Relaxed structures: P-3m1 BaMg2Bi2(0001) on F-43m InP(111)B

3 cells of BaMg2Bi2(0001) on 4 of InP(111)B, with [01-10] along [10-1]; the film is strained by −1.1% and −1.1% in the plane and +0.8% along its normal. The learned potential PET-MAD placed the film on the substrate, for up to three pairs of terminations. DFT then relaxed up to 6 Å on each side of the interface, with the rest of the substrate held and the rest of the film rigid, and the same atoms of each slab alone.

The interface (9 Ba, 18 Bi, 28 In, 18 Mg and 28 P atoms), relaxed in r2SCAN+rVV10:
101
Lattice="8.3241 0 0 -4.162 7.2089 0 0 0 60.48" pbc="T T F"
In 4.173 2.575 7.173
In -2.222 5.916 7.172
In 2.248 5.921 7.171
P 0.015 0.289 7.289
P -1.818 3.456 7.288
P 1.844 3.461 7.285
P 0.013 7.205 7.357
In 0.009 0.018 9.876
In -2.058 3.595 9.876
In 2.071 3.595 9.874
In 0.01 7.208 9.966
P 4.169 4.805 10.745
P 2.083 1.206 10.764
P 6.259 1.204 10.765
P 0.007 4.796 10.765
In 2.081 1.202 13.305
In 6.243 1.202 13.305
In 0 4.806 13.305
In 4.162 4.806 13.305
P 0 2.403 14.154
P 4.162 2.403 14.154
P -2.081 6.007 14.154
P 2.081 6.007 14.154
In 0 2.403 16.703
In 4.162 2.403 16.703
In -2.081 6.007 16.703
In 2.081 6.007 16.703
P 0 0 17.553
P 4.162 0 17.553
P -2.081 3.604 17.553
P 2.081 3.604 17.553
In 0 0 20.101
In 4.162 0 20.101
In -2.081 3.604 20.101
In 2.081 3.604 20.101
P 2.081 1.202 20.951
P 6.243 1.202 20.951
P 0 4.806 20.951
P 4.162 4.806 20.951
In 2.081 1.202 23.5
In 6.243 1.202 23.5
In 0 4.806 23.5
In 4.162 4.806 23.5
P 0.025 2.412 24.348
P -2.085 5.988 24.329
P 2.068 6.018 24.344
P 4.159 2.405 24.368
In 0.075 2.446 26.897
In 4.188 2.39 26.927
In -2.102 5.906 26.866
In 1.999 6.127 26.887
P 0.012 0.015 27.656
P 4.017 0.002 27.823
P -2.02 3.503 27.831
P 2.165 3.748 27.799
Mg 4.065 7.052 30.08
Mg 6.675 2.662 30.181
Mg -1.043 7.145 30.179
In 2.493 4.318 30.295
Bi 1.186 2.071 31.546
Bi 5.346 4.83 31.523
Bi 1.496 7.056 31.52
Ba 4.072 2.264 33.675
Ba -0.092 4.668 33.675
Ba 4.067 7.062 33.973
Bi 6.844 2.262 35.988
Bi 2.682 4.665 35.988
Bi -1.48 7.068 35.988
Mg 1.294 2.262 36.935
Mg 5.456 4.665 36.935
Mg 1.294 7.067 36.935
Mg 6.843 2.26 38.942
Mg 2.68 4.663 38.942
Mg -1.482 7.066 38.942
Bi 1.294 2.261 39.889
Bi 5.456 4.664 39.889
Bi 1.294 7.067 39.889
Ba 4.069 2.261 42.096
Ba -0.093 4.664 42.096
Ba 4.069 7.067 42.096
Bi 6.844 2.262 44.303
Bi 2.682 4.665 44.303
Bi -1.48 7.068 44.303
Mg 1.294 2.262 45.251
Mg 5.456 4.665 45.251
Mg 1.294 7.067 45.251
Mg 6.843 2.26 47.258
Mg 2.68 4.663 47.258
Mg -1.482 7.066 47.258
Bi 1.294 2.261 48.205
Bi 5.456 4.664 48.205
Bi 1.294 7.067 48.205
Ba 4.07 2.264 50.427
Ba -0.092 4.667 50.427
Ba 4.07 7.07 50.427
Bi 6.841 2.261 52.744
Bi 2.679 4.664 52.744
Bi -1.483 7.067 52.744
Mg 1.289 2.262 53.33
Mg 5.451 4.665 53.33
Mg 1.289 7.068 53.33

The strained slab of P-3m1 BaMg2Bi2(0001) alone (9 Ba, 18 Bi and 18 Mg atoms), relaxed in r2SCAN+rVV10:
45
Lattice="8.3241 0 0 -4.162 7.2089 0 0 0 35.84" pbc="T T F"
Mg 6.843 2.269 6.679
Mg 2.681 4.672 6.679
Mg -1.481 7.074 6.679
Bi 1.295 2.272 7.282
Bi 5.457 4.675 7.282
Bi 1.295 7.078 7.282
Ba 4.071 2.272 9.606
Ba -0.091 4.675 9.606
Ba 4.071 7.078 9.606
Bi 6.846 2.274 11.812
Bi 2.684 4.676 11.812
Bi -1.478 7.08 11.812
Mg 1.296 2.273 12.759
Mg 5.458 4.676 12.759
Mg 1.296 7.079 12.759
Mg 6.844 2.272 14.766
Mg 2.682 4.675 14.766
Mg -1.48 7.077 14.766
Bi 1.296 2.273 15.713
Bi 5.458 4.676 15.713
Bi 1.296 7.079 15.713
Ba 4.071 2.273 17.921
Ba -0.091 4.676 17.921
Ba 4.071 7.079 17.921
Bi 6.846 2.274 20.128
Bi 2.684 4.676 20.128
Bi -1.478 7.08 20.128
Mg 1.296 2.273 21.075
Mg 5.458 4.676 21.075
Mg 1.296 7.079 21.075
Mg 6.844 2.272 23.082
Mg 2.682 4.675 23.082
Mg -1.48 7.077 23.082
Bi 1.296 2.273 24.029
Bi 5.458 4.676 24.029
Bi 1.296 7.079 24.029
Ba 4.072 2.276 26.252
Ba -0.09 4.679 26.252
Ba 4.072 7.082 26.252
Bi 6.843 2.272 28.568
Bi 2.68 4.675 28.568
Bi -1.482 7.078 28.568
Mg 1.291 2.274 29.155
Mg 5.453 4.677 29.155
Mg 1.291 7.08 29.155
